Relaxed structures from a DFT study of interstitial H in amorphous In-Ga-Zn oxide (In:Ga:Zn = 3:1:2)

They can include metastable forms and reference structures, such as a clean host or a free molecule. Learned potentials proposed many of the starting structures, and made any amorphous part.

A periodic cell (Ga12HIn36O96Zn24, charge +1), relaxed in r2SCAN:
169
Lattice="13.0138 0 0 0 13.0138 0 0 0 13.0138" pbc="T T T"
O 12.251 2.787 0.04
O 2.133 0.756 0.117
In 8.623 4.314 0.293
O 10.713 0.09 0.364
O 3.378 3.153 0.371
In 5.365 4.256 0.445
O 1.959 8.104 0.501
O 4.672 9.635 0.472
O 7.551 12.94 0.497
O 4.639 12.888 0.603
Zn 10.213 9.061 0.68
In 1.35 10.023 0.911
Zn 12.055 11.919 1.151
Ga 9.213 12.583 1.242
O 7.011 3.083 1.255
In 1.134 6.376 1.281
O 9.535 10.753 1.328
O 12.443 5.107 1.352
Zn 10.788 6.123 1.494
O 7.371 8.336 1.713
Zn 2.768 12.903 1.701
Ga 12.372 3.283 1.817
O 4.642 7.135 1.754
Zn 6.128 12.708 1.902
O 9.076 5.277 2.145
O 12.531 10.146 2.13
In 5.422 9.015 2.241
In 2.729 3.261 2.336
O 10.316 7.829 2.282
O 2.574 11.082 2.263
Zn 8.188 10.075 2.419
O 2.436 5.324 2.538
O 4.817 4.265 2.596
O 0.793 2.705 2.731
O 10.81 2.824 2.665
O 6.416 10.934 2.705
O 12.595 12.946 2.729
O 9.198 0.19 2.984
O 3.137 1.257 3.032
O 0.401 7.099 3.111
Ga 4.635 6.057 3.235
In 8.325 7.188 3.192
In 6.278 2.982 3.304
In 12.024 8.536 3.443
O 6.126 0.837 3.478
In 11.034 0.974 3.628
Zn 1.11 1.136 3.927
In 9.666 4.118 3.861
Zn 12.758 11.335 3.876
O 6.319 6.519 4.01
O 4.562 9.307 4.12
O 8.197 9.225 4.192
In 2.821 10.584 4.286
O 7.998 2.983 4.352
In 1.587 6.04 4.42
O 0.74 9.643 4.487
In 8.023 0.787 4.66
O 8.894 5.921 4.748
O 3.637 6.491 4.745
O 1.485 12.222 4.695
In 4.297 0.783 4.753
In 6.345 10.555 4.806
O 11.391 4.773 4.978
O 12.525 1.505 5.108
O 11.156 11.639 5.068
O 4.93 2.763 5.183
O 10.928 8.35 5.224
O 1.449 4.217 5.328
O 4.514 11.787 5.344
In 9.689 10.159 5.41
O 7.998 11.679 5.485
O 9.836 1.47 5.59
O 2.424 1.579 5.629
Zn 7.12 5.856 5.625
H 1.094 12.192 5.593
Zn 3.151 3.46 5.747
In 4.393 8.083 5.889
In 12.616 3.421 5.974
In 10.405 6.365 6.07
O 1.111 7.211 6.185
Ga 0.996 9.055 6.183
O 2.824 9.653 6.313
O 6.874 0.936 6.431
O 6.114 9.3 6.498
In 11.281 0.209 6.554
O 6.575 4.574 6.947
Ga 1.724 0.811 7.117
In 5.963 2.612 7.128
O 0.272 12.66 7.132
O 7.996 6.843 7.176
Zn 9.654 2.61 7.258
O 9.888 4.59 7.366
O 9.226 9.49 7.359
O 3.663 4.098 7.49
Ga 7.567 8.591 7.459
O 12.838 9.49 7.51
In 4.149 11.247 7.479
In 7.683 12.343 7.49
O 11.63 2.092 7.688
Ga 0.367 6.504 7.682
O 0.088 4.638 7.784
O 11.57 6.883 7.772
O 4.559 7.209 7.753
O 9.69 12.532 7.831
O 3.168 0.005 7.869
Zn 5.017 5.393 7.899
Zn 11.008 8.793 8.037
O 1.36 2.09 8.488
In 8.027 5.061 8.509
O 5.958 11.818 8.467
O 8.213 2.818 8.642
In 0.232 11.189 8.573
In 2.002 4.231 8.683
O 5.12 1.931 8.885
In 11.172 4.977 9.022
O 1.695 6.45 9.015
Zn 3.234 7.694 8.986
O 3.761 9.853 9.013
O 7.147 8.897 9.242
Zn 3.192 1.485 9.326
Ga 12.595 1.978 9.29
O 6.059 4.946 9.599
Zn 10.108 12.287 9.712
O 11.683 11.235 9.844
O 1.743 11.518 9.841
Zn 5.496 0.154 9.876
O 9.379 5.696 9.94
O 10.617 8.685 9.948
O 10.172 1.147 10.172
Ga 8.53 1.972 10.248
Zn 5.127 3.316 10.245
O 11.986 3.442 10.25
O 3.053 3.494 10.311
In 5.416 9.391 10.258
In 8.741 9.393 10.414
O 0.82 8.942 10.479
Ga 2.421 9.911 10.54
O 12.169 6.141 10.561
O 7.196 0.761 10.703
O 12.886 0.831 10.702
O 3.717 0.505 10.91
Zn 0.882 7.053 10.864
O 3.413 8.277 10.852
O 8.928 11.318 10.905
Zn 5.936 6.059 11.097
In 10.372 7.006 11.312
In 12.097 9.812 11.269
O 5.678 11.218 11.307
In 1.414 12.665 11.557
O 5.924 7.893 11.664
Zn 7.417 12.085 11.706
In 11.188 1.466 11.924
O 5.432 2.549 12.038
O 8.818 2.653 12.012
Zn 2.735 4.428 11.958
In 12.312 4.613 12.066
O 1.229 5.598 12.241
O 4.278 5.623 12.231
O 8.9 8.293 12.205
O 2.696 10.857 12.188
Ga 3.84 1.446 12.532
O 11.644 8.331 12.631
O 0.083 11.228 12.637
Zn 7.127 1.733 12.713
O 10.36 5.388 12.688
Ga 4.439 11.263 12.697
O 7.019 5.539 12.752
In 3.955 7.685 12.813
Zn 7.317 7.512 12.99

A periodic cell (Ga12HIn36O96Zn24, charge +1), relaxed in HSE06:
169
Lattice="13.0138 0 0 0 13.0138 0 0 0 13.0138" pbc="T T T"
O 12.208 2.811 0.028
O 2.146 0.735 0.088
In 8.6 4.337 0.3
O 10.732 0.072 0.389
O 3.374 3.138 0.375
In 5.346 4.247 0.453
O 1.957 8.096 0.513
O 4.657 9.631 0.489
O 7.564 12.952 0.505
O 4.642 12.876 0.603
Zn 10.184 9.057 0.677
In 1.361 10.012 0.922
Zn 12.058 11.886 1.182
O 6.985 3.099 1.264
O 12.426 5.117 1.339
In 1.124 6.365 1.273
O 9.524 10.757 1.341
Ga 9.218 12.585 1.254
Zn 10.77 6.129 1.48
O 7.363 8.332 1.733
Zn 2.784 12.896 1.684
Ga 12.355 3.301 1.805
O 4.644 7.148 1.765
Zn 6.139 12.705 1.904
O 12.548 10.13 2.144
O 9.07 5.283 2.15
In 5.417 9.022 2.249
In 2.703 3.257 2.319
O 10.315 7.833 2.283
O 2.561 11.079 2.271
Zn 8.179 10.072 2.432
O 2.408 5.302 2.512
O 4.809 4.265 2.605
O 0.776 2.679 2.682
O 10.809 2.84 2.671
O 6.411 10.931 2.722
O 12.566 12.932 2.767
O 9.208 0.202 2.991
O 3.114 1.259 3.023
O 0.411 7.091 3.105
Ga 4.686 6.062 3.235
In 8.332 7.194 3.209
In 6.264 2.973 3.297
In 12.039 8.522 3.43
O 6.12 0.839 3.484
In 11.03 1.007 3.631
Zn 1.086 1.124 3.911
In 9.647 4.125 3.852
Zn 12.741 11.323 3.91
O 6.361 6.482 4.003
O 4.56 9.324 4.122
O 8.207 9.225 4.2
O 7.994 2.982 4.317
In 2.813 10.582 4.29
In 1.625 6.05 4.396
O 0.749 9.639 4.494
In 4.264 0.776 4.726
In 8.03 0.798 4.655
O 3.658 6.521 4.713
O 1.484 12.213 4.706
O 8.923 5.94 4.768
In 6.337 10.566 4.816
O 11.393 4.736 4.953
O 12.522 1.512 5.111
O 11.147 11.6 5.117
O 4.914 2.731 5.179
O 10.951 8.328 5.2
O 1.452 4.218 5.266
In 9.687 10.13 5.417
O 4.507 11.803 5.35
O 7.983 11.682 5.488
O 9.847 1.466 5.58
O 2.413 1.568 5.632
Zn 7.143 5.848 5.645
H 1.097 12.19 5.599
Zn 3.131 3.446 5.759
In 12.642 3.419 5.948
In 4.376 8.104 5.891
In 10.491 6.338 6.023
O 1.131 7.21 6.171
Ga 1 9.051 6.185
O 2.826 9.659 6.312
O 6.961 0.992 6.451
O 6.102 9.307 6.49
In 11.269 0.204 6.552
O 6.581 4.534 6.949
Ga 1.711 0.799 7.115
In 5.932 2.603 7.095
O 0.258 12.654 7.135
O 7.859 6.829 7.234
Zn 9.677 2.625 7.27
O 9.225 9.432 7.334
O 9.904 4.618 7.352
O 3.645 4.124 7.48
Ga 7.54 8.593 7.473
O 12.853 9.488 7.518
In 4.157 11.258 7.491
In 7.697 12.365 7.476
O 11.635 2.073 7.69
O 0.116 4.625 7.747
Ga 0.398 6.484 7.659
O 11.604 6.868 7.743
O 4.521 7.199 7.727
O 9.692 12.529 7.846
Zn 5.037 5.396 7.887
O 3.143 13.001 7.871
Zn 11.014 8.764 8.037
O 5.963 11.871 8.432
O 1.365 2.086 8.48
In 8.028 5.055 8.513
In 0.219 11.191 8.57
O 8.288 2.854 8.693
In 2.005 4.223 8.685
O 5.11 1.952 8.856
In 11.173 4.997 9.007
O 1.692 6.433 9.013
Zn 3.237 7.681 8.996
O 3.782 9.867 9.026
O 7.146 8.971 9.248
Zn 3.188 1.472 9.318
Ga 12.604 1.991 9.286
O 6.055 4.956 9.602
Zn 10.114 12.291 9.727
O 1.722 11.498 9.845
Zn 5.524 0.197 9.853
O 9.39 5.722 9.912
O 10.609 8.699 9.944
O 11.707 11.25 9.873
O 10.191 1.145 10.241
Zn 5.115 3.323 10.234
O 12.027 3.479 10.211
Ga 8.562 1.996 10.287
O 3.042 3.503 10.309
In 5.416 9.389 10.279
In 8.746 9.406 10.419
O 0.83 8.931 10.495
Ga 2.427 9.903 10.537
O 12.146 6.151 10.56
O 7.214 0.779 10.701
O 12.925 0.85 10.704
O 3.748 0.508 10.894
Zn 0.869 7.036 10.852
O 3.422 8.276 10.853
O 8.934 11.318 10.917
Zn 5.923 6.045 11.121
In 10.358 7.018 11.3
In 12.115 9.809 11.265
O 5.699 11.191 11.33
In 1.418 12.634 11.557
O 5.91 7.889 11.668
Zn 7.422 12.102 11.701
In 11.262 1.399 11.948
O 5.418 2.557 12.036
O 8.768 2.699 12.029
Zn 2.725 4.423 11.966
In 12.279 4.621 12.049
O 1.201 5.581 12.24
O 8.881 8.29 12.189
O 2.71 10.849 12.178
O 4.263 5.623 12.259
Ga 3.844 1.439 12.515
O 11.612 8.353 12.611
Zn 7.121 1.75 12.717
O 10.336 5.404 12.677
O 0.101 11.214 12.656
Ga 4.447 11.254 12.694
O 6.996 5.544 12.776
In 3.951 7.687 12.823
Zn 7.3 7.524 12.998

A periodic cell (Ga12HIn36O96Zn24, charge -1), relaxed in r2SCAN:
169
Lattice="13.0138 0 0 0 13.0138 0 0 0 13.0138" pbc="T T T"
O 12.203 2.832 0.01
O 2.164 0.753 0.069
In 8.554 4.44 0.199
O 3.355 3.199 0.341
In 5.327 4.295 0.413
O 7.593 0.009 0.52
O 10.803 0.146 0.483
O 4.706 9.621 0.482
O 4.675 12.873 0.549
O 1.956 8.148 0.623
Zn 10.044 9.075 0.593
In 1.375 10.074 0.943
O 6.953 3.161 1.245
Zn 12.106 11.91 1.231
In 1.083 6.393 1.286
Ga 9.251 12.61 1.264
O 12.387 5.109 1.361
Zn 10.758 6.152 1.45
O 9.529 10.776 1.37
O 7.349 8.347 1.628
Zn 2.863 12.923 1.646
O 4.621 7.136 1.737
Ga 12.351 3.283 1.795
Zn 6.14 12.71 1.888
O 9.067 5.251 2.099
O 12.567 10.172 2.127
O 10.267 7.855 2.22
In 2.732 3.28 2.321
In 5.41 8.992 2.265
O 2.632 11.122 2.259
Zn 8.149 10.085 2.401
O 2.412 5.339 2.517
O 4.791 4.259 2.604
O 0.799 2.676 2.655
O 10.84 2.765 2.694
O 6.391 10.935 2.712
O 12.678 12.917 2.819
O 9.217 0.165 3.028
O 3.211 1.281 2.964
O 0.343 7.081 3.12
In 8.306 7.174 3.115
Ga 4.617 6.053 3.213
In 6.271 2.974 3.305
In 12.009 8.578 3.369
O 6.167 0.82 3.484
In 11.067 0.927 3.687
Zn 1.14 1.089 3.813
In 9.674 4.081 3.832
O 6.32 6.502 3.975
O 4.555 9.295 4.142
Zn 12.875 11.401 4.104
O 8.171 9.203 4.153
In 2.849 10.654 4.303
O 7.994 2.964 4.359
In 1.574 6.027 4.405
O 0.808 9.655 4.454
In 8.04 0.748 4.724
In 4.316 0.771 4.731
O 8.909 5.908 4.673
O 3.632 6.484 4.728
In 6.345 10.546 4.827
O 1.568 12.244 4.882
O 11.388 4.715 4.976
O 10.938 8.342 5.143
O 11.147 11.661 5.082
O 12.614 1.438 5.151
O 4.991 2.729 5.208
O 1.464 4.188 5.269
In 9.701 10.137 5.343
O 4.556 11.769 5.328
O 2.471 1.586 5.543
O 8.014 11.626 5.547
O 9.874 1.485 5.562
Zn 7.149 5.801 5.572
Zn 3.147 3.405 5.803
In 4.411 8.04 5.891
In 12.655 3.374 5.986
In 10.398 6.333 6.034
O 1.11 7.225 6.138
Ga 1.006 9.064 6.155
O 2.853 9.611 6.348
Ga 1.614 0.256 6.48
O 6.911 0.814 6.526
O 6.153 9.24 6.501
In 11.264 0.22 6.622
O 6.597 4.544 6.92
In 6.053 2.557 7.136
O 8.057 6.789 7.1
Zn 9.671 2.588 7.284
O 9.286 9.417 7.266
O 9.877 4.576 7.354
Ga 7.639 8.53 7.421
O 12.819 9.532 7.434
O 0.113 12.747 7.409
O 3.648 4.132 7.484
In 4.013 11.1 7.493
Ga 0.374 6.49 7.626
In 7.675 12.189 7.617
O 2.987 12.845 7.626
O 11.627 2.171 7.694
O 0.074 4.647 7.723
O 11.575 6.879 7.712
O 4.59 7.178 7.758
Zn 5.039 5.354 7.873
O 9.687 12.737 7.893
Zn 11.042 8.77 7.99
O 1.418 2.18 8.459
In 8.035 5.053 8.496
O 5.739 11.63 8.546
O 8.168 2.804 8.611
In 1.992 4.214 8.703
In 0.214 11.126 8.66
O 5.021 1.862 8.801
O 1.677 6.427 8.948
Zn 3.068 1.267 8.996
In 11.211 4.952 8.986
Zn 3.316 7.572 9.072
O 3.741 9.653 9.137
H 8.139 11.135 9.079
Ga 12.738 1.993 9.213
O 7.267 8.696 9.233
O 6.057 4.92 9.587
O 1.849 11.466 9.783
Zn 10.044 12.349 9.758
Zn 5.444 0.145 9.871
O 9.41 5.672 9.905
O 10.612 8.764 9.886
O 11.664 11.353 9.909
In 5.627 9.648 10.019
Ga 8.481 1.998 10.248
Zn 5.013 3.284 10.161
O 12.085 3.454 10.214
O 10.132 1.196 10.311
In 8.798 9.642 10.291
O 3.081 3.655 10.359
O 0.633 9.084 10.358
O 12.165 6.2 10.521
O 7.2 0.687 10.59
Ga 2.358 9.801 10.55
O 12.988 0.831 10.653
O 3.621 0.553 10.787
Zn 0.916 7.138 10.797
O 2.886 7.963 10.93
Zn 5.833 6.118 11.022
In 10.331 7.082 11.214
In 12.001 9.924 11.334
O 5.794 11.269 11.348
O 9.24 11.361 11.319
O 5.71 8.009 11.474
In 1.524 12.64 11.479
Zn 7.557 12.138 11.716
In 11.375 1.348 11.912
O 8.548 2.808 11.929
O 5.392 2.527 11.985
Zn 2.683 4.535 11.975
In 12.273 4.657 12.019
O 8.806 8.384 12.055
O 2.758 10.794 12.151
O 1.157 5.645 12.279
O 4.26 5.678 12.251
Ga 3.791 1.512 12.423
O 10.328 5.473 12.63
O 11.541 8.386 12.608
Zn 7.066 1.776 12.745
O 6.947 5.668 12.696
Ga 4.498 11.23 12.683
O 0.139 11.293 12.655
In 3.892 7.736 12.781
Zn 7.18 7.681 12.81

A periodic cell (Ga12HIn36O96Zn24, charge -1), relaxed in HSE06:
169
Lattice="13.0138 0 0 0 13.0138 0 0 0 13.0138" pbc="T T T"
O 2.175 0.739 0.048
O 12.162 2.852 -0.001
In 8.544 4.444 0.217
O 3.349 3.188 0.342
In 5.317 4.277 0.418
O 7.603 0.012 0.522
O 10.808 0.128 0.486
O 4.696 9.616 0.493
O 1.949 8.136 0.623
Zn 10.035 9.073 0.597
O 4.679 12.855 0.556
In 1.377 10.058 0.95
O 6.936 3.161 1.245
Zn 12.102 11.886 1.246
In 1.08 6.383 1.29
Ga 9.253 12.61 1.27
O 12.379 5.122 1.356
Zn 10.743 6.154 1.441
O 9.518 10.778 1.374
Zn 2.879 12.914 1.63
O 7.347 8.338 1.655
Ga 12.339 3.301 1.781
O 4.619 7.152 1.757
Zn 6.156 12.703 1.887
O 9.062 5.255 2.112
O 12.579 10.146 2.136
O 10.271 7.855 2.228
In 2.712 3.275 2.304
In 5.41 9.001 2.268
O 2.617 11.115 2.259
Zn 8.149 10.077 2.416
O 2.389 5.316 2.505
O 0.787 2.659 2.609
O 4.788 4.256 2.606
O 10.835 2.789 2.689
O 6.394 10.929 2.724
O 12.64 12.906 2.837
O 9.225 0.181 3.029
O 3.183 1.283 2.956
O 0.364 7.078 3.128
In 8.318 7.179 3.14
Ga 4.665 6.054 3.215
In 6.265 2.967 3.293
In 12.025 8.562 3.367
O 6.164 0.826 3.481
In 11.062 0.964 3.675
Zn 1.118 1.086 3.796
In 9.662 4.087 3.829
O 6.361 6.46 3.968
O 4.557 9.309 4.138
Zn 12.857 11.396 4.125
O 8.186 9.2 4.165
O 7.99 2.967 4.327
In 2.844 10.654 4.297
In 1.611 6.031 4.397
O 0.819 9.659 4.471
In 4.296 0.771 4.694
In 8.05 0.76 4.718
O 8.941 5.926 4.7
O 3.655 6.505 4.704
In 6.337 10.561 4.83
O 1.571 12.244 4.857
O 11.395 4.681 4.959
O 12.609 1.452 5.135
O 10.961 8.325 5.13
O 11.138 11.622 5.117
O 4.979 2.706 5.193
O 1.462 4.189 5.24
O 4.547 11.787 5.311
In 9.7 10.114 5.355
O 9.883 1.494 5.545
O 8.003 11.627 5.542
O 2.48 1.568 5.558
Zn 7.169 5.788 5.592
Zn 3.131 3.393 5.812
In 4.399 8.06 5.888
In 12.672 3.371 5.981
In 10.488 6.31 5.992
O 1.135 7.226 6.137
Ga 1.02 9.065 6.166
O 2.867 9.624 6.348
Ga 1.619 0.225 6.458
O 6.979 0.853 6.536
O 6.135 9.258 6.491
In 11.258 0.226 6.602
O 6.599 4.501 6.922
In 6.021 2.543 7.1
O 7.911 6.779 7.157
O 9.28 9.363 7.248
Zn 9.694 2.605 7.299
O 9.892 4.61 7.344
Ga 7.605 8.537 7.432
O 0.104 12.737 7.368
O 3.634 4.16 7.471
O 12.849 9.529 7.46
In 4.039 11.102 7.494
Ga 0.402 6.48 7.618
In 7.696 12.203 7.6
O 2.946 12.795 7.641
O 11.644 2.17 7.685
O 0.093 4.645 7.709
O 11.606 6.875 7.688
O 4.556 7.176 7.732
Zn 5.056 5.361 7.86
O 9.71 12.747 7.883
Zn 11.05 8.755 7.995
O 1.418 2.192 8.488
In 8.035 5.05 8.499
O 5.742 11.683 8.518
In 0.202 11.156 8.645
O 8.233 2.835 8.653
In 2.002 4.213 8.703
O 5.008 1.879 8.771
Zn 3.057 1.242 8.982
In 11.209 4.98 8.977
O 1.676 6.42 8.957
H 8.146 11.158 9.04
Zn 3.306 7.581 9.065
O 3.751 9.675 9.148
Ga 12.735 2.016 9.223
O 7.251 8.77 9.239
O 6.054 4.933 9.586
Zn 5.46 0.174 9.845
O 1.804 11.448 9.811
Zn 10.055 12.349 9.752
O 9.416 5.701 9.881
O 10.604 8.762 9.885
O 11.675 11.34 9.917
Zn 5.002 3.292 10.145
In 5.602 9.624 10.068
O 12.076 3.481 10.195
Ga 8.505 2.015 10.276
In 8.801 9.629 10.303
O 10.133 1.182 10.357
O 3.081 3.69 10.358
O 0.649 9.05 10.398
O 12.15 6.202 10.526
O 7.191 0.732 10.625
Ga 2.356 9.795 10.562
O 12.989 0.846 10.664
O 3.63 0.557 10.772
Zn 0.923 7.119 10.808
O 2.922 7.97 10.933
Zn 5.831 6.098 11.05
In 10.325 7.085 11.213
In 12.024 9.91 11.323
O 9.208 11.353 11.287
O 5.797 11.244 11.36
O 5.715 7.996 11.494
In 1.508 12.626 11.487
Zn 7.546 12.152 11.708
In 11.389 1.327 11.933
O 5.374 2.538 11.984
O 8.55 2.83 11.95
Zn 2.683 4.541 11.986
In 12.249 4.663 12.007
O 8.8 8.372 12.055
O 2.764 10.791 12.151
O 1.137 5.633 12.285
O 4.258 5.678 12.289
Ga 3.783 1.516 12.398
O 10.31 5.478 12.627
O 11.52 8.402 12.594
Zn 7.062 1.783 12.728
O 6.941 5.656 12.718
Ga 4.497 11.222 12.684
O 0.147 11.273 12.668
In 3.892 7.734 12.797
Zn 7.182 7.669 12.832

A periodic cell (Ga12HIn36O96Zn24, charge -1), relaxed in r2SCAN:
169
Lattice="13.0138 0 0 0 13.0138 0 0 0 13.0138" pbc="T T T"
O 12.286 2.756 0.047
O 10.866 0.006 0.338
O 3.251 3.478 0.324
In 8.548 4.307 0.337
In 5.298 4.366 0.444
O 7.706 12.947 0.396
O 1.89 8.128 0.481
O 4.947 12.772 0.592
Zn 10.292 9.012 0.741
O 4.529 9.7 0.7
O 6.83 3.044 1.211
O 9.502 10.71 1.196
Zn 12.143 11.829 1.214
Ga 9.326 12.566 1.186
In 1.014 6.465 1.333
In 1.465 10.017 1.291
O 12.432 5.045 1.405
Zn 3.37 0.486 1.471
Zn 10.76 6.026 1.551
O 7.444 8.312 1.741
Ga 12.429 3.219 1.831
O 4.662 7.175 1.787
Zn 6.408 12.673 1.876
O 9.054 5.19 2.181
O 12.346 10.107 2.246
In 2.76 3.469 2.349
O 10.288 7.752 2.322
In 5.521 8.983 2.327
Zn 8.285 10.071 2.449
O 0.921 2.562 2.607
O 4.884 4.445 2.629
O 2.365 5.455 2.573
O 10.882 2.774 2.704
O 6.506 10.898 2.727
H 4.428 11.685 2.699
O 3.941 1.827 2.758
O 12.633 12.898 2.788
O 9.234 0.11 2.948
O 3.626 12.131 3.015
In 6.058 2.8 3.227
O 0.286 7.049 3.212
Ga 4.664 6.157 3.302
In 8.343 7.181 3.257
O 6.293 0.662 3.544
In 11.038 0.913 3.646
In 11.916 8.495 3.568
Zn 1.006 1.021 3.804
In 9.614 3.99 3.904
In 2.577 10.412 4.008
O 6.289 6.735 4.133
O 4.572 9.416 4.14
Zn 12.709 11.319 4.063
O 7.861 2.933 4.245
O 8.246 9.264 4.229
In 1.561 6.029 4.504
In 4.294 0.598 4.56
O 0.523 9.551 4.604
In 8.08 0.783 4.703
O 8.839 5.827 4.747
O 3.601 6.558 4.764
O 1.452 12.085 4.778
In 6.407 10.601 4.852
O 11.326 4.688 5.036
O 11.079 11.681 5.105
O 12.591 1.435 5.156
O 2.418 1.411 5.292
O 4.931 2.557 5.269
O 1.43 4.133 5.291
O 10.796 8.287 5.337
O 9.924 1.566 5.452
In 9.676 10.178 5.533
Zn 7.084 5.83 5.637
O 8.041 11.719 5.615
O 4.941 11.92 5.608
Zn 3.064 3.22 5.835
In 4.389 8.152 5.872
In 12.597 3.361 6.036
In 10.313 6.276 6.131
O 2.799 9.662 6.212
Ga 1.604 0.072 6.341
O 1.103 7.2 6.283
Ga 0.998 9.06 6.282
O 6.14 9.303 6.54
In 11.254 0.272 6.576
O 7.554 1.221 6.76
O 6.533 4.551 6.952
In 6.018 2.535 7.06
O 8.039 6.813 7.156
Zn 9.421 2.528 7.284
O 9.781 4.523 7.389
In 4.237 11.178 7.434
O 0.096 12.748 7.374
O 3.538 4.129 7.482
Ga 7.559 8.541 7.486
O 9.2 9.484 7.481
O 2.956 12.791 7.532
O 12.808 9.506 7.589
O 11.526 2.147 7.727
Ga 0.333 6.444 7.744
O 4.519 7.211 7.718
In 7.76 12.314 7.661
O 0.041 4.603 7.819
Zn 4.938 5.381 7.799
O 11.531 6.817 7.799
O 9.8 12.476 7.846
Zn 11.018 8.711 8.06
O 1.372 2.178 8.448
O 5.939 11.938 8.517
In 7.961 5.082 8.56
O 4.963 1.95 8.732
In 0.112 11.206 8.704
In 1.965 4.157 8.791
Zn 3.007 1.174 8.867
O 8.179 2.927 8.856
In 11.11 4.843 9.027
Zn 3.236 7.625 9.015
O 3.813 9.828 8.974
O 1.679 6.385 9.085
Ga 12.699 1.941 9.206
O 7.151 8.685 9.286
O 5.969 5.068 9.577
Zn 10.161 12.284 9.735
O 1.754 11.487 9.81
Zn 5.418 0.286 9.864
O 9.363 5.709 9.944
O 10.698 8.699 9.995
Zn 5.08 3.377 10.057
In 5.451 9.374 10.236
O 11.694 11.266 10.15
O 10.068 1.078 10.339
O 11.968 3.333 10.281
In 8.793 9.394 10.33
O 8.546 11.378 10.299
Ga 8.491 2.015 10.396
O 2.999 3.522 10.543
O 12.12 6.066 10.524
O 0.851 8.942 10.462
Ga 2.475 9.912 10.514
O 12.998 0.779 10.645
O 3.568 0.651 10.669
O 7.058 0.86 10.777
O 3.45 8.285 10.845
Zn 0.782 7.071 10.861
Zn 5.913 6.168 11.107
In 10.369 6.993 11.309
O 5.763 11.119 11.336
In 12.234 9.778 11.456
Zn 7.422 12.123 11.631
In 1.578 12.63 11.563
O 5.92 7.991 11.768
In 11.373 1.374 11.88
O 5.289 2.731 11.906
Ga 3.472 2.066 11.968
Zn 2.681 4.8 11.968
O 8.684 2.679 12.114
In 12.254 4.581 12.076
O 2.859 10.92 12.084
O 4.285 5.807 12.232
O 8.937 8.351 12.169
O 1.071 5.712 12.285
Zn 6.906 1.739 12.694
O 10.328 5.38 12.712
O 11.688 8.219 12.687
Ga 4.558 11.232 12.717
O 7.004 5.588 12.758
O 0.288 11.164 12.78
In 3.921 7.81 12.881
O 2.287 0.963 12.989
Zn 7.371 7.556 12.987
